Relaxed structures: amorphous Si49Ge14Te37

A learned potential made each cell by melting and quenching, and DFT then relaxed it at 0 K.

A cell of the glass, with its volume free (14 Ge, 49 Si and 37 Te atoms), relaxed in r2SCAN+rVV10:
100
Lattice="14.0426 0 0 0 14.0426 0 0 0 14.0426" pbc="T T T"
Si 6.13 2.815 0.15
Si 0.935 1.578 0.258
Te 5.416 9.623 0.696
Si 4.249 13.651 0.71
Si 2.808 10.021 0.803
Si 12.902 12.411 0.833
Te 10.731 13.853 0.892
Si 4.188 3.743 1.068
Te 10.44 4.415 1.13
Te 6.616 12.871 1.11
Si 3.727 6.021 1.346
Si 13.996 4.868 1.74
Si 11.523 2.122 1.792
Te 7.32 1.432 1.945
Ge 13.869 2.482 2.191
Ge 5.788 7.281 2.243
Ge 12.851 8.131 2.187
Si 12.044 5.873 2.576
Si 1.769 5.977 2.674
Te 3.142 0.254 2.954
Si 3.815 2.67 3.068
Te 13.9 11.993 3.077
Te 7.311 4.64 3.172
Ge 2.322 10.21 3.242
Si 0.965 8.148 3.295
Te 8.949 8.305 3.464
Si 11.33 9.277 3.659
Si 2.258 4.148 4.082
Te 10.484 1.824 4.319
Te 4.069 8.189 4.265
Te 10.58 11.701 4.29
Te 6.395 11.833 4.429
Si 5.455 3.475 4.525
Si 9.361 4.14 4.584
Si 11.281 5.514 4.791
Te 0.537 2.384 4.882
Si 8.402 10.345 4.893
Ge 12.252 3.448 5.651
Te 0.552 7.964 5.789
Si 12.275 8.937 5.809
Te 3.814 4.836 5.91
Te 6.597 2.072 6.289
Si 11.809 11.181 6.584
Si 8.36 3.933 6.676
Si 11.194 7.006 6.686
Ge 4.455 9.165 6.672
Te 13.471 13.075 6.886
Te 7.091 6.098 7.043
Te 2.73 11.12 6.973
Ge 6.4 12.357 6.986
Si 8.535 9.635 7.146
Te 2.952 0.881 7.512
Te 8.735 13.404 7.619
Si 9.107 7.467 7.713
Si 6.367 10.105 7.754
Si 9.974 11.243 8.042
Si 4.272 12.87 7.983
Si 12.169 3.589 8.057
Te 3.458 7.247 8.208
Ge 4.588 2.875 8.309
Te 12.775 6.003 8.386
Te 9.711 3.267 8.673
Ge 13.494 0.22 9.374
Te 6.546 1.65 9.726
Te 14.04 9.282 9.772
Te 1.68 4.091 9.861
Ge 13.431 2.649 9.952
Si 5.654 10.118 9.958
Si 4.596 12.241 10.24
Te 11.036 0.111 10.338
Te 9.297 7.689 10.27
Si 3.95 8.525 10.284
Ge 10.76 11.547 10.288
Te 5.707 4.894 10.932
Si 7.55 9.427 11.156
Si 2.056 9.54 11.225
Si 12.91 11.043 11.194
Ge 0.454 12.899 11.185
Si 5.723 13.989 11.327
Si 2.61 11.817 11.416
Si 8.935 11.187 11.84
Si 4.732 7.013 11.871
Te 8.15 13.594 11.993
Te 9.379 3.198 12.194
Si 1.838 4.612 12.361
Te 12.359 6.692 12.457
Si 7.329 4.318 12.835
Si 6.463 8.196 12.843
Ge 4.652 1.266 13.063
Te 12.864 2.459 13.1
Si 2.91 6.552 13.247
Si 13.794 4.844 13.431
Si 1.685 8.573 13.361
Si 2.785 2.78 13.487
Si 12.354 10.575 13.454
Ge 0.657 13.362 13.642
Si 2.76 12.111 13.763
Si 13.405 8.511 13.92
Te 7.974 6.555 14.001
Te 9.89 10.185 13.984

A cell of the glass, with its volume free (14 Ge, 49 Si and 37 Te atoms), relaxed in r2SCAN+rVV10:
100
Lattice="14.3219 0 0 0 14.3219 0 0 0 14.3219" pbc="T T T"
Si 9.126 1.176 0.019
Te 5.405 12.841 0.027
Te 0.127 6.043 0.174
Te 10.918 2.951 0.265
Te 12.681 9.885 0.251
Si 3.845 7.573 0.617
Si 2.629 5.57 0.686
Ge 2.319 9.453 0.715
Te 12.17 13.375 0.815
Ge 4.537 2.488 0.922
Si 3.356 11.656 1.08
Te 1.57 13.423 1.281
Te 7.847 4.791 1.423
Si 5.609 0.446 1.711
Si 12.208 1.392 1.734
Te 0.121 2.562 1.741
Si 7.926 0.871 2.069
Si 3.438 4.117 2.336
Te 5.45 7.674 2.61
Te 1.008 9.503 3.015
Te 4.682 11.188 3.13
Te 8.606 12.993 3.18
Ge 8.085 2.977 3.347
Te 11.443 5.213 3.294
Si 2.343 14.183 3.546
Si 4.885 5.435 3.621
Si 4.661 0.131 3.839
Si 11.58 1.423 3.998
Si 1.03 1.805 3.959
Si 2.549 3.525 4.418
Si 10.234 3.307 4.472
Si 2.719 10.516 4.588
Si 6.273 3.842 4.729
Si 10.464 13.825 4.689
Te 12.064 11.824 4.833
Ge 4.479 2.261 4.961
Te 13.502 4.837 5.094
Si 13.525 1.205 5.281
Ge 1.864 12.67 5.304
Si 3.312 5.571 5.426
Te 5.806 13.116 5.78
Si 13.907 13.249 5.775
Te 1.494 7.215 5.924
Te 7.353 8.657 5.904
Te 11.145 7.808 6.336
Ge 3.174 9.127 6.554
Si 10.264 3.909 6.813
Te 9.357 0.181 6.863
Si 3.552 13.402 6.893
Si 6.445 4.32 7.028
Si 11.971 5.509 7.028
Ge 4.053 1.414 7.262
Si 4.701 5.878 7.333
Si 5.299 8.195 7.318
Si 13.246 1.754 7.545
Si 8.941 7.475 7.498
Si 8.494 5.138 7.729
Si 10.927 1.925 7.909
Te 13.912 9.812 7.946
Ge 0.482 3.601 8.2
Te 13.563 13.604 8.329
Te 6.239 2.23 8.472
Si 2.032 10.107 8.464
Si 2.953 12.251 8.808
Te 2.334 1.954 9.277
Si 12.361 6.041 9.314
Te 3.344 5.72 9.452
Si 5.585 9.125 9.509
Te 10.373 11.703 9.461
Ge 9.378 8.179 9.754
Si 1.448 13.848 9.795
Si 13.132 8.274 9.853
Si 4.749 11.329 10.003
Te 8.294 4.609 10.19
Te 6.561 13.047 10.164
Te 10.541 1.765 10.389
Si 10.288 6.126 10.5
Si 2.385 9.158 10.606
Te 13.653 4.207 10.682
Ge 11.207 9.48 10.721
Si 4.182 7.754 10.772
Si 7.538 9.216 10.815
Si 8.349 11.439 10.99
Ge 11.791 13.79 11.116
Ge 0.543 8 11.496
Si 1.08 5.646 12.026
Te 0.466 13.92 11.989
Te 3.334 10.975 12.096
Ge 5.417 4.931 12.178
Te 7.361 1.837 12.71
Te 11.307 6.323 12.763
Si 3.121 4.589 12.917
Si 5.05 7.181 12.903
Te 2.886 2.075 13.234
Te 7.075 8.66 13.238
Ge 10.525 8.988 13.159
Si 10.463 13.874 13.288
Te 9.026 11.76 13.419
Si 0.311 8.628 13.802
Si 6.263 3.698 14.105

A cell of the glass, with its volume free (14 Ge, 49 Si and 37 Te atoms), relaxed in r2SCAN+rVV10:
100
Lattice="14.0814 0 0 0 14.0814 0 0 0 14.0814" pbc="T T T"
Ge 6.252 7.06 0.228
Si 2.733 3.395 0.281
Si 6.302 9.444 0.379
Te 2.64 5.899 0.853
Ge 8.336 6.075 1.142
Si 8.383 10.023 1.338
Si 7.323 3.886 1.395
Si 0.495 0.336 1.539
Si 12.514 8.917 1.58
Te 7.889 12.55 1.646
Te 0.84 9.809 1.667
Ge 1.977 12.442 1.911
Si 2.168 1.944 2.026
Te 8.75 1.945 2.001
Si 4.849 6.304 2.039
Te 4.576 10.107 2.206
Te 4.276 0.412 2.279
Te 12.498 6.622 2.585
Te 11.452 10.864 2.785
Te 12.552 0.331 3.017
Te 5.45 4.08 3.075
Si 9.317 9.447 3.509
Te 8.595 6.916 3.555
Si 4.738 8.011 3.716
Ge 6.004 12.041 3.725
Te 1.783 3.213 4.117
Si 0.598 9.159 4.279
Ge 13.412 2.262 4.637
Te 11.137 3.817 4.6
Si 7.688 10.544 4.783
Te 2.466 7.506 4.855
Si 12.802 7.751 4.851
Te 2.125 12.959 4.917
Si 6.331 8.71 5.419
Ge 10.737 8.829 5.462
Si 0.653 11.051 5.759
Te 5.708 0.723 5.895
Te 9.394 0.147 6.206
Te 13.05 5.601 6.292
Te 7.379 4.697 6.378
Si 10.118 5.177 6.534
Te 12.621 12.448 6.486
Te 4.657 10.226 6.637
Si 8.683 11.751 6.618
Si 10.813 10.682 6.943
Si 7.325 7.24 7.033
Si 1.836 0.221 7.121
Si 9.657 7.435 7.063
Te 13.887 1.713 7.226
Te 3.502 3.925 7.348
Si 3.835 1.365 7.44
Ge 7.484 1.182 7.759
Te 1.431 10.232 7.972
Si 7.145 3.476 8.616
Te 10.828 3.966 8.745
Si 7.493 11.704 8.69
Si 1.548 12.681 8.82
Te 13.933 6.691 8.908
Si 5.824 10.006 8.854
Si 13.271 12.703 9.145
Si 6.529 7.773 9.188
Si 10.991 10.089 9.208
Ge 10.314 7.836 9.318
Si 4.998 4.05 9.394
Ge 4.531 0.446 9.577
Si 6.835 13.825 9.574
Te 11.648 0.448 9.897
Si 11.806 6.1 9.997
Si 9.259 11.299 10.148
Si 8.699 3.986 10.294
Si 5.141 6.195 10.331
Te 1.521 3.01 10.408
Te 2.747 6.905 10.491
Si 3.197 12.797 10.485
Si 8.356 7.917 10.631
Te 12.985 10.665 10.597
Si 3.969 2.446 10.773
Ge 4.538 10.79 10.753
Si 10.038 13.149 11.31
Si 7.968 0.13 11.64
Si 8.413 5.885 11.724
Si 8.322 9.969 11.786
Si 8.276 2.424 12.045
Ge 11.733 4.606 11.976
Te 3.033 9.111 12.123
Si 6.194 5.67 12.363
Si 6.249 10.849 12.546
Si 0.947 3.135 12.882
Ge 4.399 2.249 13.091
Te 13.862 0.927 13.248
Ge 6.469 3.463 13.265
Te 13.829 5.31 13.279
Te 11.561 8.467 13.307
Te 2.701 12.427 13.308
Si 6.714 13.021 13.381
Ge 10.104 5.769 13.484
Si 9.797 10.268 13.575
Te 10.972 12.53 13.586
Te 10.242 2.67 13.705
Si 4.588 14.059 13.869

A cell of the glass, with its volume free (14 Ge, 49 Si and 37 Te atoms), relaxed in r2SCAN+rVV10:
100
Lattice="14.0397 0 0 0 14.0397 0 0 0 14.0397" pbc="T T T"
Si 11.042 12.041 0.033
Si 4.57 10.289 0.288
Te 2.895 12.218 0.347
Te 12.585 2.013 0.401
Si 10.112 1.708 0.873
Si 5.931 0.687 1.04
Te 13.707 9.566 1.188
Si 7.514 12.962 1.151
Si 3.794 5.468 1.323
Si 7.413 4.44 1.357
Si 9.57 9.06 1.426
Si 9.83 13.523 1.428
Si 10.091 6.813 1.533
Te 12.461 5.961 1.591
Si 11.406 10.476 1.753
Te 2.349 3.448 1.891
Te 2.282 7.396 1.858
Si 4.176 9.042 2.217
Te 9.218 3.211 2.722
Si 5.757 5.583 2.655
Te 0.015 13.234 2.881
Si 4.917 0.681 3.197
Si 6.049 7.905 3.196
Si 0.577 10.694 3.236
Te 6.822 11.625 3.172
Si 8.243 8.817 3.336
Ge 2.986 10.567 3.611
Si 10.319 13.326 3.769
Si 3.693 2.582 3.871
Te 9.233 6.51 3.909
Si 11.237 11.168 4.023
Si 3.66 12.842 4.045
Te 12.656 2.782 4.516
Si 4.82 4.569 4.609
Si 8.146 13.147 4.689
Te 6.689 1.158 4.948
Si 1.626 13.591 4.85
Ge 9.406 10.012 5.138
Si 13.249 10.555 5.138
Si 11.398 0.762 5.312
Te 2.736 5.94 5.323
Ge 11.163 4.793 5.745
Te 2.207 1.831 5.805
Te 6.048 8.439 5.775
Si 3.88 10.002 5.782
Te 13.496 6.353 6.18
Te 4.58 12.332 6.362
Te 6.571 4.534 6.479
Ge 0.488 12.136 6.462
Si 12.666 8.801 6.71
Te 8.312 11.762 6.733
Te 9.602 1.539 6.964
Te 10.204 8.429 7.066
Te 12.339 13.403 7.246
Si 5.503 6.517 7.649
Si 3.201 6.774 7.698
Ge 11.302 3.352 7.844
Ge 3.119 9.207 7.869
Ge 13.626 2.42 8.079
Ge 0.068 4.922 8.44
Si 1.374 10.83 8.356
Te 6.228 0.303 8.811
Te 5.506 9.942 8.932
Te 3.5 3.294 9.005
Te 13.322 9.565 9.046
Ge 7.601 2.647 9.09
Si 2.243 5.461 9.374
Si 6.147 6.221 9.909
Te 9.226 11.353 10.107
Te 2.263 12.38 10.141
Si 5.735 3.862 10.173
Te 12.446 6.13 10.177
Te 8.565 6.928 10.269
Ge 10.992 3.813 10.36
Te 12.512 13.384 10.535
Si 7.572 13.233 10.603
Si 4.355 11.065 10.84
Te 13.392 2.343 10.882
Te 9.219 1.187 10.995
Ge 1.94 5.957 11.761
Si 13.815 4.801 11.917
Te 1.614 8.568 11.868
Ge 5.351 7.264 11.965
Si 5.876 12.456 11.989
Te 3.213 1.58 12.25
Si 4.006 9.237 12.292
Si 5.053 3.347 12.364
Te 11.508 8.665 12.366
Si 10.027 10.65 12.436
Si 7.679 7.452 12.604
Si 10.025 4.364 12.655
Ge 4.042 5.432 12.999
Te 13.297 12.55 13.044
Si 8.808 2.418 13.147
Si 4.573 13.85 13.389
Ge 8.276 9.564 13.529
Si 12.195 4.415 13.669
Si 6.641 11.235 13.798
Si 6.627 2.705 14.031
Si 8.709 5.827 13.962

A cell of the glass, with its volume free (14 Ge, 49 Si and 37 Te atoms), relaxed in r2SCAN+rVV10:
100
Lattice="14.0404 0 0 0 14.0404 0 0 0 14.0404" pbc="T T T"
Te 4.391 12.914 0.069
Ge 5.7 7.168 0.545
Te 4.359 4.947 0.607
Te 10.479 11.471 0.639
Te 8.055 0.478 1.016
Si 4.218 8.905 1.273
Ge 1.994 13.815 1.274
Ge 6.569 2.883 1.511
Si 6.329 12.741 1.813
Te 10.011 7.162 1.906
Te 1.925 8.073 1.862
Si 7.23 10.574 2.008
Si 13.092 2.525 2.055
Si 0.511 10.236 2.106
Ge 7.32 6.651 2.354
Te 12.069 0.143 2.541
Te 13.585 5.838 2.721
Si 9.389 10.911 2.884
Te 1.435 2.142 2.954
Si 1.66 12.103 2.996
Si 9.534 0.41 3.099
Si 7.777 4.361 3.12
Ge 5.283 9.661 3.224
Si 10.034 5.048 3.502
Si 12.111 3.978 3.593
Si 10.645 9.111 3.565
Si 12.953 9.632 3.759
Si 5.398 13.089 3.943
Te 4.795 1.509 3.984
Ge 3.711 11.379 4.143
Si 6.209 7.687 4.233
Si 9.322 12.618 4.488
Te 9.313 2.206 4.79
Ge 13.265 7.469 4.806
Si 0.476 12.918 4.942
Te 4.72 5.79 5.027
Si 12.644 0.395 5.126
Si 6.794 4.276 5.24
Si 7.176 12.609 5.406
Si 12.78 2.752 5.57
Si 9.828 8.379 5.61
Te 1.211 3.265 5.652
Si 10.12 6.056 5.669
Si 13.478 10.951 5.716
Te 1.696 7.586 5.775
Si 7.527 8.453 5.987
Si 5.921 2.295 6.166
Si 10.81 13.322 6.21
Si 3.072 11.213 6.466
Te 2.3 13.611 6.583
Si 6.99 10.626 6.726
Si 8.39 4.979 6.79
Si 1.181 9.807 6.836
Si 7.102 0.345 6.947
Te 12.217 5.983 7.213
Si 11.822 11.481 7.314
Si 9.347 0.777 7.497
Si 11.83 3.483 7.636
Si 10.586 9.471 7.561
Si 5.005 11.191 7.809
Si 9.546 3.163 7.875
Te 4.623 3.218 8.134
Te 7.543 6.992 8.114
Te 4.03 7.801 8.401
Te 8.567 10.617 8.707
Te 13.931 0.544 8.788
Te 5.652 13.437 8.831
Te 1.086 5.307 9.003
Si 0.594 9.398 9.114
Ge 11.018 7.711 9.248
Ge 6.61 2.098 9.638
Si 12.68 2.511 9.59
Ge 12.305 12.332 9.651
Si 1.894 7.556 9.756
Ge 4.467 9.951 9.753
Te 9.73 13.823 9.903
Ge 12.43 9.67 10.096
Te 9.016 3.792 10.313
Te 2.108 11.14 10.387
Si 10.753 1.955 10.786
Te 5.717 5.813 10.878
Ge 13.997 4.009 10.978
Si 5.611 9.861 11.86
Te 5.336 1.978 11.998
Te 7.303 11.73 11.985
Te 2.261 7.447 12.258
Si 6.488 7.709 12.351
Te 8.977 8.061 12.407
Te 1.336 2.579 12.738
Te 12.521 9.1 12.747
Si 2 9.93 12.67
Si 5.994 4.239 12.816
Te 12.485 5.198 12.792
Te 11.198 1.276 13.14
Te 0.326 13.111 13.34
Si 4.094 10.417 13.55
Si 13.068 2.917 13.739
Te 8.304 4.179 13.753
Ge 8.357 10.214 13.836
Si 0.121 10.639 13.851

A cell of the glass, with its volume free (14 Ge, 49 Si and 37 Te atoms), relaxed in r2SCAN+rVV10:
100
Lattice="14.1356 0 0 0 14.1356 0 0 0 14.1356" pbc="T T T"
Ge 5.042 14.031 0.325
Si 8.985 5.079 0.647
Si 6.628 5.042 0.689
Si 9.651 2.856 0.821
Te 10.89 8.525 1.165
Te 4.12 10.478 1.152
Te 11.132 12.918 1.226
Si 13.207 7.238 1.457
Te 1.922 5.838 1.675
Ge 8.52 12.866 1.733
Ge 1.191 3.314 1.819
Si 12.903 3.284 1.821
Te 0.863 13.115 2.021
Si 9.926 6.423 2.304
Si 0.396 9.082 2.319
Te 8.013 10.573 2.528
Te 5.521 3.902 2.637
Ge 12.187 5.456 2.711
Si 3.161 12.258 2.736
Te 4.877 14.049 2.922
Si 9.807 2.112 3.066
Te 5.304 8.15 3.606
Te 12.876 10.543 3.593
Te 12.291 1.564 3.699
Ge 2.492 9.075 3.73
Te 8.263 0.36 3.809
Te 1.965 2.057 3.947
Te 8.243 7.135 4.011
Si 2.435 5.782 4.186
Si 4.731 5.757 4.172
Te 9.479 3.965 4.757
Si 13.154 5.091 4.901
Te 2.737 11.378 5.017
Si 1.185 4.112 5.148
Si 1.71 7.598 5.441
Si 11.771 3.37 5.633
Ge 12.433 9.187 5.783
Si 13.622 7.097 6.043
Te 5.328 4.314 6.147
Te 9.913 9.234 6.416
Te 0.273 0.289 6.787
Te 6.003 10.758 6.841
Te 4.721 0.794 7.234
Te 13.672 11.026 7.168
Si 1.772 3.798 7.421
Ge 3.075 7.468 7.429
Te 8.918 13.189 7.601
Si 2.324 1.535 7.809
Te 8.338 2.742 7.771
Si 3.636 5.159 7.867
Si 11.946 3.104 7.981
Te 7.007 6.898 7.95
Si 5.137 8.65 7.966
Si 13.718 6.649 8.355
Si 12.575 0.889 8.552
Si 13.893 4.295 8.567
Si 10.098 4.461 8.644
Si 10.571 9.426 8.828
Si 7.486 11.426 8.798
Ge 11.985 11.33 9.112
Si 10.874 13.461 9.187
Te 1.462 7.896 9.461
Si 5.724 0.831 9.628
Te 2.51 12.106 9.593
Te 11.608 7.226 9.658
Si 2.127 0.491 9.878
Si 7.279 2.538 9.99
Si 8.627 9.792 10.072
Si 7.148 8.024 10.195
Te 3.85 4.596 10.345
Si 6.444 12.823 10.347
Ge 14.009 0.807 10.515
Te 4.836 9.046 10.467
Te 0.245 3.469 10.993
Si 10.225 4.123 11.032
Si 6.281 4.38 11.074
Ge 4.004 0.787 11.292
Si 4.334 12.482 11.322
Si 10.062 14.131 11.35
Si 9.025 2.093 11.461
Te 12.837 11.019 11.529
Si 7.244 6.406 11.85
Si 8.137 12.887 11.996
Si 12.223 4.096 12.302
Si 13.603 13.311 12.306
Te 8.592 10.448 12.522
Ge 9.468 5.9 12.557
Ge 11.028 7.955 12.622
Te 13.306 6.392 12.995
Si 6.142 3.401 13.22
Ge 11.652 0.192 13.252
Si 4.337 1.905 13.388
Si 3.704 12.24 13.546
Si 8.002 1.955 13.562
Ge 1.261 12.374 13.72
Te 1.848 2.102 13.778
Te 5.914 7.253 13.856
Si 11.794 2.515 14.017
Te 0.614 9.759 14.016
Si 7.399 13.872 13.988
